Relaxed point defects in CuAlS2 (I-42d)

Each is one defect in a periodic cell, named by the atoms that it adds and removes. Nearby atoms may have rearranged, and its site needn't be the most stable one. Unless it was free, the lattice is the bulk crystal's, which may come from another functional.

One interstitial H atom (Al12Cu12HS24, charge +1), relaxed in r2SCAN+rVV10:
49
Lattice="2.6383 -7.9149 -5.224 2.6383 7.9149 -5.224 7.9149 -2.6383 5.224" pbc="T T T"
Cu 5.301 -2.658 -7.845
Al 8.031 -0.096 -7.75
Cu 4.846 3.003 -7.411
S 3.971 -3.987 -6.535
S 6.617 -1.32 -6.528
S 3.964 1.195 -6.518
Al 5.397 -5.206 -5.324
Cu 2.702 2.653 -5.271
Cu 7.951 -2.656 -5.214
Cu 2.681 -2.621 -5.225
Al 5.328 -0.03 -5.199
S 4.151 -6.732 -4.042
S 6.595 -3.967 -3.901
S 11.864 -3.98 -3.925
S 4.012 -1.323 -3.913
S 9.291 -1.325 -3.92
S 6.606 1.312 -3.929
S 4.021 3.952 -3.924
H 3.512 -5.835 -3.181
Cu 7.955 -5.298 -2.617
Al 10.548 -2.682 -2.641
Al 5.305 -2.626 -2.622
Cu 2.65 0.011 -2.629
Cu 7.944 -0.005 -2.612
Al 5.329 2.639 -2.634
S 9.266 -9.189 -1.308
S 6.631 -6.622 -1.294
S 3.993 -3.914 -1.283
S 9.249 -3.944 -1.309
S 6.622 -1.353 -1.318
S 1.346 -1.339 -1.314
S 4.008 1.338 -1.338
S 9.264 1.353 -1.326
S 6.626 3.923 -1.312
Al 7.937 -7.928 0.006
Cu 5.312 -5.276 0.015
Al 2.65 -2.621 0.012
Al 7.949 -2.628 -0.017
Cu 5.323 0.005 -0.009
Al 7.939 2.624 -0.018
Cu 10.538 5.252 -0.018
S 9.197 -6.545 1.285
S 6.639 -3.923 1.289
S 3.975 -1.322 1.291
S 9.243 -1.306 1.278
S 6.659 1.313 1.296
Al 7.902 -5.232 2.603
Cu 5.306 -2.628 2.63
Al 7.948 -0.007 2.587

One interstitial H atom (Al12Cu12HS24, charge -1), loosely relaxed in r2SCAN+rVV10:
49
Lattice="2.6383 -7.9149 -5.224 2.6383 7.9149 -5.224 7.9149 -2.6383 5.224" pbc="T T T"
Cu 5.315 -2.593 -7.794
Al 7.928 -0.008 -7.827
S 3.963 -3.93 -6.473
S 6.659 -1.297 -6.486
S 4.016 1.261 -6.548
Cu 8.018 -2.716 -5.253
Cu 2.705 2.584 -5.252
Al 5.261 -5.254 -5.228
Al 5.306 -0.012 -5.216
Cu 7.888 2.65 -5.191
Al 5.246 5.254 -5.203
S 9.32 -1.321 -3.961
S 4.015 -6.606 -3.924
S 6.535 -3.909 -3.932
S 11.891 -3.897 -3.923
S 3.981 -1.287 -3.905
S 6.558 1.313 -3.894
S 4.006 3.926 -3.879
Cu 7.937 -0.039 -2.651
Cu 2.659 -5.274 -2.635
Al 5.255 -2.619 -2.612
Al 10.586 -2.631 -2.635
Cu 2.596 -0.014 -2.591
Al 10.543 2.627 -2.631
Cu 7.796 -5.197 -2.548
Al 5.337 2.661 -2.543
Cu 7.953 5.279 -2.508
S 9.346 -9.067 -1.434
S 9.284 1.286 -1.371
S 6.565 -6.632 -1.265
S 3.949 -3.916 -1.304
S 9.237 -3.906 -1.334
S 1.297 -1.373 -1.291
S 6.587 -1.347 -1.313
S 3.916 1.376 -1.33
S 6.744 3.801 -1.214
Cu 10.52 -10.462 -0.065
Al 7.984 -7.932 -0.066
Cu 10.538 -5.233 0.023
Al 7.911 -2.646 -0.014
Cu 5.158 -0.07 -0.046
Al 8.053 2.366 0.245
S 9.212 -6.591 1.292
S 6.623 -3.949 1.303
S 3.907 -1.381 1.343
S 9.211 -1.366 1.266
S 6.321 1.34 1.299
H 8.911 1.321 1.3
Al 8.029 0.28 2.343
